Relaxed point defects in BaBi2O6 (P-31m)

Each is one defect in a periodic cell, named by the atoms that it adds and removes. Nearby atoms may have rearranged, and its site needn't be the most stable one. Unless it was free, the lattice is the bulk crystal's, which may come from another functional.

One interstitial Ni atom (Ba6Bi12NiO36, charge -1, atomic moments summing to 0.9 μB), loosely relaxed in r2SCAN:
55
Lattice="8.4089 4.8549 0 0 9.7098 0 0 0 11.5613" pbc="T T T"
Ba 2.768 4.841 0.03
Ba 8.126 4.902 0.009
Ba 6.114 9.587 0.018
Ni 3.087 10.156 0.261
O 4.101 11.204 1.332
O 5.125 5.04 1.377
O 7.409 6.932 1.601
O 7.556 12.645 1.603
O 4.605 8.022 1.685
O 2.043 9.724 1.684
O 1.872 6.639 1.8
O 7.927 9.761 1.762
O 1.805 3.123 1.881
Bi 5.621 12.912 2.652
Bi 5.673 6.497 2.761
Bi 2.894 8.084 2.921
Bi 0.039 3.287 2.995
Bi 0.087 6.536 2.972
Bi 2.781 1.642 3.067
O 6.35 4.845 3.852
O 3.96 6.647 4.021
O 6.67 7.859 4.085
O 6.773 11.634 4.096
O 0.983 1.778 4.162
O 3.886 2.937 4.206
O 0.645 4.886 4.238
O 1.186 7.908 4.158
O 3.516 9.666 4.154
Ba 8.244 4.77 5.745
Ba 2.853 4.896 5.747
Ba 5.717 9.795 5.733
O 5.021 4.818 7.334
O 7.358 6.71 7.425
O 4.555 7.892 7.448
O 7.324 12.624 7.446
O 1.741 3.085 7.505
O 2.056 9.738 7.541
O 7.697 9.699 7.549
O 4.524 11.494 7.485
O 1.714 6.639 7.554
Bi 5.589 6.448 8.576
Bi 5.592 12.923 8.616
Bi 2.767 1.651 8.674
Bi 2.789 8.075 8.716
Bi 8.396 8.066 8.678
Bi 8.386 11.321 8.738
O 6.285 4.832 9.75
O 3.839 3.106 9.792
O 3.894 6.602 9.832
O 1.061 1.871 9.928
O 6.68 7.722 9.87
O 6.62 11.585 9.893
O 0.503 4.824 9.991
O 1.02 7.847 9.954
O 3.471 9.825 10.093

One interstitial Ni atom (Ba6Bi12NiO36, charge +1, atomic moments summing to 2.7 μB), loosely relaxed in r2SCAN:
55
Lattice="8.4089 4.8549 0 0 9.7098 0 0 0 11.5613" pbc="T T T"
O 4.53 7.849 1.646
O 7.751 9.712 1.65
O 1.774 3.07 1.75
O 4.536 11.564 1.653
O 4.859 4.851 1.763
O 7.502 6.415 1.832
O 1.774 6.631 1.773
O 1.804 9.702 1.836
O 7.51 13.003 1.84
Bi 2.809 1.623 2.884
Bi 0.002 3.244 2.881
Bi 5.593 6.477 2.885
Bi 2.814 8.083 2.891
Bi 8.405 11.316 2.894
Bi 5.597 12.937 2.891
Ni 8.408 14.562 2.888
O 0.897 1.558 3.935
O 6.603 4.858 3.94
O 0.905 8.145 3.943
O 6.633 7.928 4.003
O 3.548 9.71 4.013
O 6.633 11.49 4.025
O 3.87 2.997 4.121
O 0.656 4.848 4.125
O 3.877 6.711 4.13
Ba 2.801 4.856 5.835
Ba 5.605 9.699 5.791
Ba 8.405 14.555 6.039
O 1.714 2.966 7.432
O 4.986 4.851 7.436
O 1.707 6.747 7.442
O 7.314 6.748 7.466
O 4.536 7.862 7.468
O 2.175 9.707 7.478
O 7.737 9.711 7.471
O 4.541 11.551 7.473
O 7.321 12.678 7.478
Bi 2.81 1.624 8.666
Bi 0.002 3.245 8.663
Bi 5.592 6.479 8.665
Bi 2.814 8.082 8.672
Bi 8.405 11.316 8.674
Bi 5.597 12.936 8.67
O 1.086 1.883 9.858
O 3.865 3.01 9.862
O 0.669 4.85 9.865
O 6.231 4.853 9.858
O 3.87 6.699 9.87
O 1.092 7.813 9.871
O 6.7 7.813 9.895
O 3.42 9.71 9.9
O 6.692 11.594 9.904
Ba 0.001 0.006 11.297
Ba 2.801 4.861 11.546
Ba 5.605 9.703 11.501

One interstitial Ni atom (Ba6Bi12NiO36, charge +3, atomic moments summing to 1 μB), loosely relaxed in r2SCAN:
55
Lattice="8.4089 4.8549 0 0 9.7098 0 0 0 11.5613" pbc="T T T"
O 4.511 7.844 1.646
O 7.758 9.745 1.652
O 4.551 11.578 1.656
O 1.775 3.073 1.797
O 4.848 4.846 1.806
O 7.501 6.404 1.823
O 1.779 6.614 1.809
O 1.731 9.692 1.87
O 7.593 13.137 1.932
Bi 8.384 8.112 2.85
Bi 5.582 3.235 2.912
Bi 0.022 6.448 2.926
Bi 5.587 6.493 2.873
Bi 2.819 8.068 2.902
Bi 2.825 11.325 2.865
Ni 8.408 14.563 2.887
O 0.813 1.423 3.843
O 6.676 4.869 3.905
O 6.627 7.946 3.967
O 0.906 8.156 3.952
O 3.558 9.714 3.97
O 6.631 11.487 3.978
O 3.856 2.983 4.121
O 0.649 4.815 4.124
O 3.895 6.716 4.129
Ba 2.803 4.869 5.937
Ba 5.602 9.692 5.878
Ba 8.406 14.541 6.125
O 1.702 2.944 7.413
O 5.011 4.848 7.428
O 1.694 6.767 7.44
O 7.303 6.763 7.454
O 4.526 7.846 7.46
O 2.204 9.705 7.465
O 7.749 9.715 7.467
O 4.539 11.56 7.47
O 7.307 12.654 7.476
Bi 2.81 1.624 8.66
Bi 0.003 3.246 8.654
Bi 5.591 6.478 8.662
Bi 2.816 8.083 8.675
Bi 8.403 11.314 8.682
Bi 5.596 12.935 8.676
O 1.1 1.906 9.86
O 3.866 3.001 9.864
O 0.657 4.845 9.87
O 6.202 4.855 9.871
O 3.88 6.715 9.877
O 1.103 7.798 9.882
O 6.713 7.793 9.897
O 3.395 9.713 9.908
O 6.703 11.615 9.923
Ba 0.001 0.02 11.211
Ba 5.603 9.691 11.4
Ba 2.804 4.867 11.459
